Relaxed structures from a DFT study of La on Al's site in Al2O3 (R-3c)

They can include metastable forms, forms that only their symmetry keeps from distorting, and reference structures, such as a clean host or a free molecule. Many lattices were held, and may come from another functional. Learned potentials proposed many of the starting structures, and made any amorphous part.

A supercell with the defect (75 Al, 1 La and 114 O atoms), relaxed in r2SCAN:
190
Lattice="4.7596 10.9917 -4.3321 7.1393 -9.6178 -4.3321 -11.8989 -1.374 -4.3321" pbc="T T T"
Al -0.005 0.002 -11.07
Al -0.008 -2.738 -10.584
Al -2.383 1.36 -10.584
Al 2.379 1.363 -10.586
O -3.11 -5.388 -9.752
O -0.913 -4.139 -9.775
O -3.096 -2.863 -9.752
O 1.649 -2.852 -9.755
O -0.73 -1.251 -9.752
O 4.039 -1.251 -9.75
O -3.309 -0.008 -9.752
O 1.463 -0.001 -9.752
O 6.237 0.004 -9.771
O -0.717 1.277 -9.776
O -3.112 2.853 -9.755
O -0.932 4.113 -9.752
O 4.037 1.264 -9.748
O 1.653 2.828 -9.738
O -3.137 5.362 -9.745
Al -4.757 -5.505 -8.909
Al 0.002 -5.488 -8.913
Al 2.389 -1.369 -8.909
Al 7.14 -1.374 -8.905
Al -0.006 2.744 -8.913
Al 4.759 2.745 -8.898
Al -4.766 2.752 -8.909
Al -2.443 6.849 -8.908
Al -2.379 -1.374 -8.831
Al -4.759 -8.25 -8.42
Al -2.371 -4.123 -8.433
Al 2.395 -4.117 -8.432
Al -4.763 -0.006 -8.433
Al -0.001 0.007 -8.433
Al 4.766 0.003 -8.42
Al 9.52 0 -8.416
Al -2.39 4.131 -8.432
Al 2.372 4.071 -8.421
Al -4.771 8.257 -8.415
O -1.562 -2.681 -7.652
O -3.919 -1.428 -7.652
O -1.655 -0.014 -7.652
O -3.838 -9.623 -7.589
O -6.411 -8.366 -7.592
O -1.661 -8.355 -7.575
O -4.035 -6.776 -7.58
O 0.718 -6.752 -7.572
O -6.226 -5.519 -7.597
O -1.463 -5.499 -7.573
O 3.308 -5.48 -7.568
O -4.049 -4.27 -7.607
O 0.752 -4.256 -7.595
O 5.505 -4.227 -7.584
O -6.439 -2.644 -7.595
O 3.135 -2.634 -7.597
O 7.879 -2.631 -7.587
O 0.965 -1.373 -7.607
O 5.693 -1.371 -7.592
O 10.441 -1.372 -7.594
O -6.408 -0.104 -7.573
O 3.128 -0.108 -7.58
O 7.872 -0.112 -7.594
O -4.052 1.521 -7.607
O 0.737 1.481 -7.573
O 5.496 1.486 -7.589
O 10.248 1.483 -7.594
O 3.309 2.737 -7.574
O 8.063 2.736 -7.587
O -6.229 2.761 -7.58
O -1.448 2.777 -7.595
O -4.044 4.03 -7.597
O 0.731 3.996 -7.572
O 5.485 4.009 -7.574
O -6.416 5.614 -7.593
O -1.666 5.603 -7.568
O 3.106 5.587 -7.576
O -3.85 6.879 -7.584
O -6.419 8.138 -7.587
O -1.668 8.131 -7.574
O -4.028 9.733 -7.574
O 0.911 6.828 -7.523
Al -4.814 -2.804 -6.79
Al 0.077 -2.768 -6.79
Al -2.399 1.45 -6.79
Al -7.142 -6.885 -6.744
Al -2.392 -6.878 -6.734
Al 2.367 -6.841 -6.719
Al 4.776 -2.744 -6.744
Al 9.526 -2.744 -6.737
Al -7.138 1.39 -6.734
Al 2.395 1.366 -6.734
Al 7.142 1.367 -6.737
Al -4.77 5.506 -6.744
Al -0.017 5.468 -6.719
Al 4.76 5.49 -6.731
Al -2.383 9.621 -6.731
Al -4.781 -5.507 -6.255
Al -0.011 -5.498 -6.259
Al 4.769 -5.502 -6.257
Al -7.133 -1.363 -6.259
Al 2.402 -1.388 -6.255
Al 7.155 -1.371 -6.252
Al 0.009 2.738 -6.259
Al -9.526 2.754 -6.254
Al -4.757 2.773 -6.255
Al 4.771 2.752 -6.254
Al -2.378 6.88 -6.257
Al 7.131 6.865 -6.257
Al 2.38 -9.587 -6.241
Al 2.355 6.853 -6.241
La -2.378 -1.374 -5.706
O 4.035 -9.733 -5.435
O 6.406 -8.151 -5.438
O 1.642 -8.131 -5.395
O -0.923 -6.875 -5.407
O 3.839 -6.866 -5.407
O -3.123 -5.69 -5.403
O 1.644 -5.623 -5.409
O 6.418 -5.62 -5.418
O -5.628 -4.068 -5.442
O -0.736 -3.989 -5.424
O 4.066 -4.025 -5.413
O -3.527 -3.158 -5.394
O 1.579 -2.841 -5.442
O -8.069 -2.733 -5.408
O 6.227 -2.749 -5.423
O -10.24 -1.478 -5.395
O -5.464 -1.489 -5.424
O -0.26 -1.477 -5.395
O 4.045 -1.491 -5.42
O -7.87 0.115 -5.407
O 1.732 0.139 -5.403
O 6.394 0.113 -5.444
O -3.349 0.512 -5.395
O -10.441 1.368 -5.416
O -5.744 1.429 -5.402
O -0.935 1.355 -5.424
O 3.866 1.39 -5.406
O 1.657 2.637 -5.407
O 6.41 2.64 -5.42
O -7.894 2.651 -5.406
O -3.086 2.787 -5.442
O -5.489 4.247 -5.42
O -0.71 4.233 -5.408
O 4.028 4.237 -5.416
O -3.305 5.532 -5.413
O 1.462 5.486 -5.395
O 6.205 5.496 -5.418
O -0.731 6.757 -5.407
O 4.019 6.772 -5.439
O 1.654 8.36 -5.435
O 6.415 8.353 -5.407
O 3.834 9.617 -5.435
Al 4.762 -8.243 -4.573
Al 2.431 -4.168 -4.576
Al -9.52 0.003 -4.566
Al 4.767 -0.005 -4.58
Al 2.385 4.122 -4.566
Al -2.364 4.188 -4.576
Al 4.761 8.242 -4.573
Al -2.38 -4.252 -4.54
Al -4.87 0.066 -4.54
Al 0.115 0.063 -4.54
Al 2.376 -6.888 -4.082
Al -4.818 -2.84 -4.093
Al 0.11 -2.754 -4.093
Al 4.759 -2.763 -4.1
Al -7.177 1.407 -4.088
Al 2.43 1.391 -4.088
Al -2.428 1.471 -4.093
Al 0.02 5.5 -4.083
Al 4.756 5.499 -4.088
O -1.656 -2.819 -3.352
O -3.991 -1.277 -3.352
O -1.489 -0.026 -3.352
O 3.109 -5.401 -3.252
O 3.106 5.388 -3.256
O 0.934 -4.138 -3.242
O 3.122 -2.873 -3.236
O 0.772 -1.253 -3.19
O -6.232 0.013 -3.244
O 3.315 0.008 -3.24
O -4.059 1.294 -3.19
O 0.749 1.269 -3.244
O -1.641 2.876 -3.242
O 3.117 2.869 -3.242
O 0.926 4.119 -3.242
Al -2.378 -1.374 -2.395
Al 2.414 -1.376 -2.387
Al 0.007 2.75 -2.399
Al 0.029 -0.015 -1.909
